Relaxed structures from a DFT study of SiH4 adsorbed on hydroxylated anatase TiO2(001), with 4.7 terminal OH per nm²

They can include metastable forms and reference structures, such as a clean host or a free molecule. Learned potentials proposed many of the starting structures, and made any amorphous part.

A slab (H16O78SiTi36), relaxed in r2SCAN+rVV10 with the first 63 atoms held:
131
Lattice="11.3252 0 0 0 11.3252 0 0 0 29" pbc="T T F"
H 8.209 0.358 5
H 1.219 0.565 5.51
H 5.074 3.08 5.616
O 7.602 0.597 5.709
H 11.316 2.146 5.725
O 0.296 0.587 5.818
O 3.492 0.589 5.821
H 3.692 1.567 5.768
H 7.426 2.144 5.76
O 11.254 3.138 5.788
O 4.137 3.077 5.883
O 7.269 3.125 5.881
O 0.017 5.879 6.621
O 3.733 5.895 6.627
O 7.56 5.909 6.598
O 11.28 9.149 6.622
O 3.805 9.166 6.598
O 7.571 9.197 6.658
Ti 11.31 4.165 7.205
Ti 3.755 10.856 7.22
Ti 7.536 10.867 7.233
Ti 3.772 4.221 7.28
Ti 7.527 4.213 7.252
Ti 11.322 10.812 7.269
Ti -0.001 7.499 7.414
Ti 3.772 7.538 7.405
Ti 7.549 7.511 7.417
O 9.453 11.131 7.65
O 5.666 11.151 7.643
O 1.909 3.917 7.657
O 9.411 4.004 7.693
O 5.644 4.198 7.778
O 5.663 7.532 7.775
O 9.434 7.519 7.785
O 1.884 7.566 7.78
O 1.871 10.9 7.752
O 3.765 3.738 9.233
O 7.541 3.722 9.218
O 11.323 3.737 9.187
O 7.551 11.246 9.197
O 11.315 11.25 9.237
O 3.781 11.277 9.204
O 3.774 7.502 9.328
O 7.546 7.479 9.333
O 11.324 7.494 9.337
Ti 1.874 3.714 9.639
Ti 9.431 3.734 9.633
Ti 5.655 11.305 9.639
Ti 9.438 11.298 9.65
Ti 5.659 3.75 9.663
Ti 1.887 7.501 9.727
Ti 5.658 7.518 9.728
Ti 9.437 7.51 9.728
Ti 1.89 11.271 9.658
O 1.877 1.839 10.058
O 5.665 1.846 10.059
O 9.434 1.844 10.06
O 1.883 5.615 10.093
O 5.657 5.631 10.125
O 9.435 5.617 10.103
O 1.894 9.389 10.119
O 5.66 9.404 10.093
O 9.427 9.398 10.096
O 5.649 11.287 11.606
O 9.439 11.295 11.636
O 1.872 3.721 11.671
O 5.666 3.722 11.694
O 9.433 3.723 11.68
O 1.887 7.511 11.671
O 5.658 7.517 11.699
O 9.43 7.508 11.687
O 1.883 11.294 11.657
Ti 1.885 9.413 12.04
Ti 5.656 9.409 12.031
Ti 9.43 9.414 12.028
Ti 5.653 1.829 12.081
Ti 1.886 1.862 12.105
Ti 9.432 1.864 12.096
Ti 1.881 5.613 12.097
Ti 5.668 5.589 12.126
Ti 9.434 5.6 12.127
O 3.769 9.412 12.435
O 7.544 9.405 12.422
O 11.321 9.38 12.427
O 3.763 1.84 12.534
O 7.553 1.814 12.508
O 11.317 1.808 12.547
O 3.777 5.614 12.53
O 11.324 5.596 12.541
O 7.542 5.616 12.575
O 5.669 1.441 13.978
O 1.895 6.037 13.991
O 1.879 9.421 13.993
O 9.432 9.432 13.973
O 5.66 9.474 13.98
O 1.882 1.723 14.095
O 9.415 1.697 14.092
O 5.632 5.791 14.114
O 9.453 5.868 14.068
Ti 7.544 9.399 14.345
Ti 11.316 9.401 14.342
Ti 3.771 9.434 14.355
Ti 0.009 1.436 14.514
Ti 3.789 1.423 14.518
Ti 7.542 1.387 14.476
Ti 0.011 6.089 14.511
Ti 3.771 6.102 14.483
Ti 7.557 6.053 14.558
O 3.808 7.781 15.118
O 7.527 7.773 15.126
O 11.303 7.792 15.146
O 7.584 11.052 15.14
O 11.312 11.095 15.094
O 3.73 11.064 15.159
O 4.08 2.496 15.902
O 7.197 2.5 15.901
O 0.244 5.02 15.901
O 3.424 4.974 15.902
O 11.279 2.481 16.041
H 3.863 3.471 15.973
H 0.095 4.039 16.022
H 7.543 4.057 16.048
O 7.614 5.047 15.993
H 6.258 2.498 16.167
H 2.49 4.978 16.178
H 10.735 2.168 16.775
H 9.417 9.62 16.972
H 9.407 0.694 17.324
Si 9.047 10.704 17.912
H 7.593 10.675 18.182
H 9.8 10.529 19.176

A slab (H16O78SiTi36), relaxed in r2SCAN+rVV10 with the first 63 atoms held:
131
Lattice="11.3252 0 0 0 11.3252 0 0 0 29" pbc="T T F"
H 8.209 0.358 5
H 1.219 0.565 5.51
H 5.074 3.08 5.616
O 7.602 0.597 5.709
H 11.316 2.146 5.725
O 0.296 0.587 5.818
O 3.492 0.589 5.821
H 3.692 1.567 5.768
H 7.426 2.144 5.76
O 11.254 3.138 5.788
O 4.137 3.077 5.883
O 7.269 3.125 5.881
O 0.017 5.879 6.621
O 3.733 5.895 6.627
O 7.56 5.909 6.598
O 11.28 9.149 6.622
O 3.805 9.166 6.598
O 7.571 9.197 6.658
Ti 11.31 4.165 7.205
Ti 3.755 10.856 7.22
Ti 7.536 10.867 7.233
Ti 3.772 4.221 7.28
Ti 7.527 4.213 7.252
Ti 11.322 10.812 7.269
Ti -0.001 7.499 7.414
Ti 3.772 7.538 7.405
Ti 7.549 7.511 7.417
O 9.453 11.131 7.65
O 5.666 11.151 7.643
O 1.909 3.917 7.657
O 9.411 4.004 7.693
O 5.644 4.198 7.778
O 5.663 7.532 7.775
O 9.434 7.519 7.785
O 1.884 7.566 7.78
O 1.871 10.9 7.752
O 3.765 3.738 9.233
O 7.541 3.722 9.218
O 11.323 3.737 9.187
O 7.551 11.246 9.197
O 11.315 11.25 9.237
O 3.781 11.277 9.204
O 3.774 7.502 9.328
O 7.546 7.479 9.333
O 11.324 7.494 9.337
Ti 1.874 3.714 9.639
Ti 9.431 3.734 9.633
Ti 5.655 11.305 9.639
Ti 9.438 11.298 9.65
Ti 5.659 3.75 9.663
Ti 1.887 7.501 9.727
Ti 5.658 7.518 9.728
Ti 9.437 7.51 9.728
Ti 1.89 11.271 9.658
O 1.877 1.839 10.058
O 5.665 1.846 10.059
O 9.434 1.844 10.06
O 1.883 5.615 10.093
O 5.657 5.631 10.125
O 9.435 5.617 10.103
O 1.894 9.389 10.119
O 5.66 9.404 10.093
O 9.427 9.398 10.096
O 5.646 11.287 11.608
O 9.44 11.294 11.636
O 1.872 3.721 11.671
O 5.666 3.722 11.694
O 9.43 3.723 11.68
O 1.887 7.511 11.671
O 5.657 7.517 11.698
O 9.428 7.508 11.687
O 1.881 11.294 11.657
Ti 1.883 9.413 12.04
Ti 5.654 9.409 12.031
Ti 9.428 9.413 12.028
Ti 5.652 1.83 12.083
Ti 1.886 1.861 12.104
Ti 9.43 1.863 12.096
Ti 1.881 5.612 12.097
Ti 5.667 5.589 12.126
Ti 9.433 5.6 12.127
O 3.768 9.412 12.435
O 7.542 9.407 12.422
O 11.319 9.378 12.427
O 3.762 1.839 12.535
O 7.552 1.811 12.508
O 11.316 1.81 12.546
O 3.776 5.614 12.53
O 11.323 5.595 12.541
O 7.541 5.616 12.576
O 5.669 1.452 13.982
O 1.895 6.034 13.992
O 1.877 9.427 13.993
O 9.431 9.431 13.972
O 5.658 9.469 13.979
O 1.88 1.72 14.094
O 9.414 1.696 14.09
O 5.632 5.793 14.114
O 9.453 5.869 14.068
Ti 7.542 9.4 14.345
Ti 11.315 9.401 14.341
Ti 3.77 9.434 14.355
Ti 0.007 1.437 14.511
Ti 3.788 1.423 14.52
Ti 7.543 1.384 14.478
Ti 0.01 6.088 14.51
Ti 3.77 6.102 14.483
Ti 7.557 6.055 14.559
O 3.803 7.781 15.118
O 7.529 7.774 15.128
O 11.305 7.791 15.144
O 7.578 11.051 15.138
O 11.304 11.096 15.096
O 3.734 11.064 15.159
O 4.066 2.492 15.909
O 7.213 2.498 15.908
O 0.242 5.021 15.902
O 3.424 4.976 15.904
O 11.275 2.482 16.038
H 3.859 3.47 15.977
H 0.092 4.04 16.023
H 7.549 4.055 16.046
O 7.614 5.046 15.992
H 6.28 2.489 16.192
H 2.491 4.979 16.18
H 10.729 2.166 16.77
H 9.529 9.589 16.945
H 9.456 0.647 17.389
Si 9.872 10.648 17.923
H 0.008 10.657 18.166
H 9.15 10.406 19.192

A slab (H16O78SiTi36), relaxed in r2SCAN+rVV10 with the first 63 atoms held:
131
Lattice="11.3252 0 0 0 11.3252 0 0 0 29" pbc="T T F"
H 8.209 0.358 5
H 1.219 0.565 5.51
H 5.074 3.08 5.616
O 7.602 0.597 5.709
H 11.316 2.146 5.725
O 0.296 0.587 5.818
O 3.492 0.589 5.821
H 3.692 1.567 5.768
H 7.426 2.144 5.76
O 11.254 3.138 5.788
O 4.137 3.077 5.883
O 7.269 3.125 5.881
O 0.017 5.879 6.621
O 3.733 5.895 6.627
O 7.56 5.909 6.598
O 11.28 9.149 6.622
O 3.805 9.166 6.598
O 7.571 9.197 6.658
Ti 11.31 4.165 7.205
Ti 3.755 10.856 7.22
Ti 7.536 10.867 7.233
Ti 3.772 4.221 7.28
Ti 7.527 4.213 7.252
Ti 11.322 10.812 7.269
Ti -0.001 7.499 7.414
Ti 3.772 7.538 7.405
Ti 7.549 7.511 7.417
O 9.453 11.131 7.65
O 5.666 11.151 7.643
O 1.909 3.917 7.657
O 9.411 4.004 7.693
O 5.644 4.198 7.778
O 5.663 7.532 7.775
O 9.434 7.519 7.785
O 1.884 7.566 7.78
O 1.871 10.9 7.752
O 3.765 3.738 9.233
O 7.541 3.722 9.218
O 11.323 3.737 9.187
O 7.551 11.246 9.197
O 11.315 11.25 9.237
O 3.781 11.277 9.204
O 3.774 7.502 9.328
O 7.546 7.479 9.333
O 11.324 7.494 9.337
Ti 1.874 3.714 9.639
Ti 9.431 3.734 9.633
Ti 5.655 11.305 9.639
Ti 9.438 11.298 9.65
Ti 5.659 3.75 9.663
Ti 1.887 7.501 9.727
Ti 5.658 7.518 9.728
Ti 9.437 7.51 9.728
Ti 1.89 11.271 9.658
O 1.877 1.839 10.058
O 5.665 1.846 10.059
O 9.434 1.844 10.06
O 1.883 5.615 10.093
O 5.657 5.631 10.125
O 9.435 5.617 10.103
O 1.894 9.389 10.119
O 5.66 9.404 10.093
O 9.427 9.398 10.096
O 5.646 11.287 11.608
O 9.439 11.294 11.636
O 1.872 3.721 11.671
O 5.666 3.722 11.694
O 9.431 3.723 11.68
O 1.886 7.511 11.671
O 5.657 7.516 11.698
O 9.429 7.508 11.687
O 1.882 11.294 11.657
Ti 1.883 9.413 12.04
Ti 5.655 9.409 12.031
Ti 9.428 9.413 12.028
Ti 5.653 1.83 12.083
Ti 1.887 1.861 12.104
Ti 9.43 1.863 12.096
Ti 1.881 5.612 12.096
Ti 5.667 5.589 12.126
Ti 9.433 5.6 12.127
O 3.768 9.412 12.435
O 7.542 9.406 12.422
O 11.32 9.379 12.428
O 3.762 1.84 12.535
O 7.552 1.811 12.508
O 11.316 1.809 12.546
O 3.777 5.613 12.53
O 11.323 5.595 12.541
O 7.542 5.616 12.576
O 5.669 1.452 13.982
O 1.895 6.036 13.991
O 1.877 9.427 13.994
O 9.431 9.432 13.972
O 5.658 9.469 13.979
O 1.88 1.721 14.094
O 9.414 1.696 14.091
O 5.632 5.794 14.114
O 9.453 5.869 14.068
Ti 7.542 9.4 14.345
Ti 11.315 9.401 14.342
Ti 3.77 9.434 14.355
Ti 0.007 1.437 14.511
Ti 3.789 1.423 14.52
Ti 7.543 1.384 14.478
Ti 0.011 6.089 14.51
Ti 3.77 6.103 14.483
Ti 7.557 6.055 14.558
O 3.803 7.782 15.119
O 7.53 7.774 15.129
O 11.304 7.792 15.144
O 7.577 11.05 15.139
O 11.305 11.097 15.097
O 3.733 11.064 15.159
O 4.067 2.492 15.909
O 7.214 2.497 15.908
O 0.244 5.023 15.902
O 3.423 4.975 15.902
O 11.273 2.484 16.036
H 3.86 3.47 15.977
H 0.095 4.041 16.021
H 7.548 4.054 16.045
O 7.614 5.045 15.99
H 6.281 2.487 16.192
H 2.49 4.979 16.177
H 10.716 2.174 16.762
H 9.527 9.596 16.951
H 9.437 0.655 17.386
Si 9.861 10.661 17.926
H 11.322 10.681 18.17
H 9.139 10.419 19.195

A slab (H16O78SiTi36), relaxed in r2SCAN+rVV10 with the first 63 atoms held:
131
Lattice="11.3252 0 0 0 11.3252 0 0 0 29" pbc="T T F"
H 8.209 0.358 5
H 1.219 0.565 5.51
H 5.074 3.08 5.616
O 7.602 0.597 5.709
H 11.316 2.146 5.725
O 0.296 0.587 5.818
O 3.492 0.589 5.821
H 3.692 1.567 5.768
H 7.426 2.144 5.76
O 11.254 3.138 5.788
O 4.137 3.077 5.883
O 7.269 3.125 5.881
O 0.017 5.879 6.621
O 3.733 5.895 6.627
O 7.56 5.909 6.598
O 11.28 9.149 6.622
O 3.805 9.166 6.598
O 7.571 9.197 6.658
Ti 11.31 4.165 7.205
Ti 3.755 10.856 7.22
Ti 7.536 10.867 7.233
Ti 3.772 4.221 7.28
Ti 7.527 4.213 7.252
Ti 11.322 10.812 7.269
Ti -0.001 7.499 7.414
Ti 3.772 7.538 7.405
Ti 7.549 7.511 7.417
O 9.453 11.131 7.65
O 5.666 11.151 7.643
O 1.909 3.917 7.657
O 9.411 4.004 7.693
O 5.644 4.198 7.778
O 5.663 7.532 7.775
O 9.434 7.519 7.785
O 1.884 7.566 7.78
O 1.871 10.9 7.752
O 3.765 3.738 9.233
O 7.541 3.722 9.218
O 11.323 3.737 9.187
O 7.551 11.246 9.197
O 11.315 11.25 9.237
O 3.781 11.277 9.204
O 3.774 7.502 9.328
O 7.546 7.479 9.333
O 11.324 7.494 9.337
Ti 1.874 3.714 9.639
Ti 9.431 3.734 9.633
Ti 5.655 11.305 9.639
Ti 9.438 11.298 9.65
Ti 5.659 3.75 9.663
Ti 1.887 7.501 9.727
Ti 5.658 7.518 9.728
Ti 9.437 7.51 9.728
Ti 1.89 11.271 9.658
O 1.877 1.839 10.058
O 5.665 1.846 10.059
O 9.434 1.844 10.06
O 1.883 5.615 10.093
O 5.657 5.631 10.125
O 9.435 5.617 10.103
O 1.894 9.389 10.119
O 5.66 9.404 10.093
O 9.427 9.398 10.096
O 5.646 11.287 11.607
O 9.44 11.294 11.636
O 1.872 3.721 11.671
O 5.666 3.722 11.694
O 9.431 3.723 11.68
O 1.887 7.511 11.671
O 5.657 7.517 11.698
O 9.429 7.508 11.687
O 1.882 11.294 11.657
Ti 1.884 9.413 12.04
Ti 5.655 9.409 12.031
Ti 9.428 9.413 12.028
Ti 5.653 1.83 12.083
Ti 1.887 1.862 12.104
Ti 9.43 1.863 12.096
Ti 1.881 5.612 12.097
Ti 5.667 5.589 12.126
Ti 9.433 5.6 12.127
O 3.768 9.412 12.435
O 7.543 9.406 12.422
O 11.32 9.379 12.428
O 3.762 1.84 12.535
O 7.552 1.811 12.507
O 11.316 1.81 12.546
O 3.777 5.613 12.53
O 11.323 5.595 12.541
O 7.542 5.616 12.576
O 5.669 1.451 13.981
O 1.895 6.037 13.991
O 1.877 9.427 13.994
O 9.431 9.432 13.972
O 5.658 9.47 13.98
O 1.88 1.722 14.094
O 9.414 1.695 14.09
O 5.632 5.794 14.114
O 9.453 5.869 14.068
Ti 7.543 9.4 14.345
Ti 11.315 9.401 14.342
Ti 3.77 9.434 14.355
Ti 0.008 1.438 14.511
Ti 3.789 1.423 14.52
Ti 7.543 1.385 14.477
Ti 0.011 6.088 14.51
Ti 3.77 6.103 14.483
Ti 7.557 6.055 14.559
O 3.804 7.782 15.119
O 7.529 7.774 15.128
O 11.304 7.792 15.144
O 7.578 11.051 15.138
O 11.305 11.097 15.097
O 3.733 11.065 15.159
O 4.069 2.494 15.908
O 7.211 2.499 15.906
O 0.245 5.022 15.902
O 3.422 4.975 15.902
O 11.273 2.484 16.037
H 3.859 3.471 15.976
H 0.095 4.041 16.021
H 7.548 4.056 16.045
O 7.614 5.047 15.992
H 6.278 2.491 16.187
H 2.488 4.978 16.176
H 10.718 2.172 16.763
H 9.532 9.59 16.949
H 9.447 0.651 17.374
Si 9.862 10.658 17.922
H 11.32 10.673 18.179
H 9.128 10.423 19.186
